Relaxed structures from a DFT study of interstitial O in a stack of amorphous Al2O3 between TiN(001) electrodes

They can include metastable forms and reference structures, such as a clean host or a free molecule. Learned potentials proposed many of the starting structures, and made any amorphous part.

A periodic cell (Al68N65O102Ti65), relaxed in HSE06:
300
Lattice="10.79 0 0 0 10.79 0 0.0712 -0.8978 25.9764" pbc="T T T"
Ti 6.301 2.271 0.001
N 8.277 2.685 0.047
Ti 3.835 3.901 0.011
N 5.041 8.543 0.02
N 6.66 0.161 0.069
Ti 8.662 0.576 0.081
Ti 2.058 1.359 0.117
Ti 10.248 3.067 0.058
Ti 5.462 6.476 0.102
N 7.461 6.888 0.129
Ti 9.516 7.3 0.064
N 0.82 7.665 0.057
Ti 2.871 8.13 0.125
N 9.091 9.312 0.077
Ti 0.324 9.646 0.127
Ti 4.646 10.565 0.125
Ti 7.106 8.935 0.195
Ti 3.317 5.999 2.006
N 8.716 0.633 2.149
Ti 0.017 1.07 2.125
N 2.064 1.464 2.118
Ti 4.104 1.904 2.071
N 6.216 2.289 2.09
Ti 8.319 2.704 2.149
N 10.363 3.125 2.103
Ti 1.632 3.535 2.075
N 3.73 3.956 2.065
Ti 5.815 4.389 2.14
N 7.878 4.773 2.121
Ti 9.94 5.18 2.116
N 1.232 5.609 2.068
N 5.394 6.436 2.138
N 2.9 8.089 2.134
Ti 2.486 10.174 2.087
N 4.55 10.592 2.127
Ti 6.618 0.213 2.177
Ti 7.462 6.859 2.181
N 9.542 7.264 2.155
Ti 0.825 7.657 2.165
Ti 4.999 8.491 2.161
N 7.048 8.935 2.17
Ti 9.124 9.331 2.206
N 0.418 9.747 2.153
N 10.777 1.067 4.217
Ti 2.053 1.473 4.179
N 4.147 1.901 4.205
Ti 6.259 2.304 4.229
N 8.295 2.726 4.223
Ti 10.33 3.158 4.191
N 1.656 3.558 4.194
Ti 3.757 3.973 4.198
N 5.806 4.386 4.209
N 9.955 5.217 4.22
Ti 1.268 5.647 4.249
N 3.317 6.039 4.208
Ti 5.355 6.467 4.207
Ti 2.903 8.125 4.23
N 4.979 8.54 4.218
Ti 0.429 9.764 4.249
N 2.48 10.205 4.207
Ti 4.533 10.619 4.2
N 6.636 0.237 4.253
Ti 8.72 0.684 4.253
Ti 7.865 4.768 4.271
N 7.465 6.878 4.26
Ti 9.537 7.266 4.291
N 0.813 7.702 4.257
Ti 7.034 8.973 4.288
N 9.114 9.367 4.291
N 4.549 -0.154 6.306
Ti 6.631 0.236 6.325
Ti 10.788 1.087 6.312
N 2.063 1.503 6.293
Ti 4.129 1.961 6.319
N 6.219 2.334 6.298
Ti 8.288 2.754 6.322
N 10.378 3.182 6.347
Ti 1.682 3.581 6.309
N 3.725 3.989 6.261
Ti 5.756 4.404 6.272
N 7.889 4.827 6.337
Ti 10.015 5.27 6.325
N 1.249 5.662 6.339
N 5.385 6.478 6.33
N 2.891 8.137 6.322
Ti 4.971 8.539 6.289
N 0.403 9.809 6.311
Ti 2.457 10.246 6.321
N 8.706 0.684 6.359
Ti 3.301 6.001 6.384
Ti 7.497 6.925 6.383
N 9.555 7.308 6.377
Ti 0.8 7.738 6.356
N 7.044 8.97 6.356
Ti 9.121 9.376 6.361
Ti 4.447 -0.196 8.326
Ti 1.985 1.493 8.331
Ti 6.298 2.392 8.314
Ti 3.818 3.971 8.284
Ti 7.904 4.761 8.349
Ti 0.442 9.891 8.317
Ti 8.776 0.812 8.402
Ti 10.299 3.209 8.438
N 5.824 4.403 8.375
N 9.959 5.281 8.425
Ti 1.247 5.659 8.372
Ti 5.415 6.517 8.37
Ti 9.5 7.262 8.393
Ti 3.019 8.217 8.355
N 4.983 8.576 8.414
Ti 6.911 9.022 8.374
N 2.448 10.261 8.435
N 6.597 0.299 8.476
N 10.781 1.125 8.454
N 4.125 1.928 8.469
N 8.304 2.775 8.485
N 1.662 3.611 8.475
N 9.106 9.409 8.541
N 3.393 6.055 8.556
N 7.459 6.918 8.617
N 0.812 7.738 8.631
O 4.622 0.046 10.446
Al 6.55 0.32 10.439
O 6.051 2.27 10.437
O 3.63 3.834 10.408
Al 1.129 8.197 10.439
O 2.893 8.325 10.438
O 8.473 0.53 10.466
O 2.137 1.719 10.488
Al 4.132 1.973 10.479
O 10.628 3.523 10.514
Al 1.663 3.64 10.496
Al 3.667 5.71 10.477
O 5.446 6.388 10.532
O 7.044 9.226 10.495
Al 8.969 9.477 10.531
O 0.236 9.774 10.49
O 7.879 4.935 10.624
O 1.755 5.519 10.602
Al 7.372 6.796 10.575
O 9.157 7.567 10.738
Al 1.159 0.355 11.22
Al 6.805 3.611 11.367
Al 3.766 9.536 11.394
Al 9.343 4.191 11.478
O 8.288 2.818 12.016
O 0.742 7.484 11.966
O 10.657 1.182 12.089
Al 8.759 0.977 12.23
O 3.581 6.156 12.228
O 2.403 10.353 12.202
O 6.599 0.274 12.28
O 4.272 1.977 12.302
O 7.109 7.297 12.298
Al 1.815 6.078 12.375
Al 9.793 7.21 12.433
O 8.72 9.713 12.395
O 1.694 3.694 12.457
O 5.922 4.638 12.525
Al 5.392 6.538 12.482
O 4.976 8.764 12.469
Al 6.877 9.165 12.473
O 9.844 5.412 12.683
Al 0.623 2.349 13.124
Al 3.115 2.885 13.195
Al 5.399 1.009 13.348
O 2.049 1.631 13.84
O 8.934 0.78 14.037
O 1.187 6.173 14.035
O 9.901 8.123 13.961
O 10.232 3.184 14.088
Al 5.721 3.937 14.128
Al 2.452 -0.212 14.171
O 4.365 -0.17 14.194
O 6.102 2.285 14.242
O 5.312 7.018 14.249
O 2.643 8.638 14.252
Al 4.396 8.615 14.29
O 3.912 3.918 14.369
Al 10.768 4.915 14.405
Al 9 9.729 14.363
Al 0.899 8.149 14.521
O 7.104 9.539 14.531
O 0.692 10.075 14.586
Al 9.386 1.991 15.169
O 6.736 4.9 15.178
Al 6.593 6.744 15.523
O 9.603 5.326 15.633
O 1.26 4.158 15.785
Al 3.068 4.293 15.862
O 2.497 0.383 16.07
Al 8.148 4.512 16.122
O 4.787 8.771 16.122
Al 6.206 9.866 16.078
Al 0.543 0.001 16.192
O 8.15 2.747 16.179
O 0.592 7.695 16.204
O 9.439 10.195 16.213
O 10.743 1.709 16.27
O 3.228 5.969 16.298
O 5.756 0.827 16.527
Al 3.955 1.165 16.699
Al 9.292 6.742 16.848
O 3.616 2.971 16.952
Al 1.629 6.226 17.006
O 5.619 6.411 17.038
Al 6.813 2.1 17.237
Al 0.673 3.083 17.194
Al 4.103 7.412 17.241
O 8.05 5.44 17.627
O 7.043 9.495 17.642
Al 8.81 9.761 17.808
O 0.859 10.107 17.84
O 0.064 6.223 17.868
O 2.399 7.629 17.916
O 6.128 3.518 17.991
Al 0.691 8.287 18.027
Al 6.353 5.269 18.125
O 9.483 8.152 18.107
O 1.821 4.585 18.191
O 10.126 3.618 18.309
O 3.852 0.656 18.372
O 1.588 2.067 18.373
O 7.887 1.457 18.532
Al 2.084 0.382 18.57
Al 2.911 3.245 18.66
O 4.8 7.842 18.932
Al 0.153 5.032 19.131
Al 6.272 8.759 19.103
Al 8.921 2.724 19.232
O 8.947 -0.551 19.54
O 5.518 5.326 19.705
O 0.456 8.278 19.865
O 5.772 -0.644 20.038
Al 7.12 0.537 20.023
Al 9.42 7.789 20.01
O 7.505 7.883 20.023
O 5.841 1.741 20.091
O 9.639 5.953 20.078
O 2.483 0.175 20.236
Al 4.379 0.637 20.165
O 3.808 3.193 20.155
Al 5.818 3.518 20.175
O 7.797 3.745 20.154
Al 4.587 6.731 20.308
O 9.995 1.943 20.435
O 0.985 4.384 20.608
O 2.845 6.682 20.624
Al 9.607 0.265 20.977
Al 1.731 8.043 21.048
Al 8.657 4.959 21.121
Al 0.221 2.999 21.479
O 7.936 0.383 21.624
Al 1.881 5.507 21.63
O 5.348 7.464 21.718
Al 7.294 7.637 21.822
O 9.166 8.045 21.85
Al 2.029 0.34 21.943
O 0.155 0.017 22.04
O 3.987 1.036 21.985
O 5.592 3.636 22.007
O 1.715 2.282 22.112
Al 3.807 3.015 22.055
O 7.476 5.838 22.053
O 2.393 9.268 22.089
O 9.757 4.043 22.163
O 0.918 6.88 22.168
O 3.191 4.752 22.483
Al 6.601 4.639 23.089
Al 10.369 7.582 23.098
Al 7.388 -0.21 23.244
O 6.771 8.822 23.157
Al 5.005 8.228 23.299
Al 4.41 0.84 23.8
O 3.379 7.382 23.846
Al 10.711 0.077 23.893
O 1.971 0.286 23.874
O 6.196 0.926 23.902
O 3.574 2.577 23.882
O 0.969 4.333 23.936
Al 9.853 4.461 23.921
Al 3.721 5.601 23.927
Al 2.427 9.169 23.9
O 4.282 9.75 23.905
O 8.936 -0.282 24.05
O 10.675 1.946 24.018
Al 1.614 2.595 23.983
O 7.986 4.042 24.033
O 5.473 5.635 23.987
O 9.705 6.272 24.035
O 0.483 8.894 23.992
N 3.374 5.136 25.735
N 4.222 0.92 25.875
N 1.744 2.572 25.941
N 9.984 4.266 25.924
N 2.531 9.231 25.903
N 10.841 0.09 25.966
N 5.872 3.449 25.965
Ti 7.868 3.832 25.973
Ti 1.277 4.791 25.96
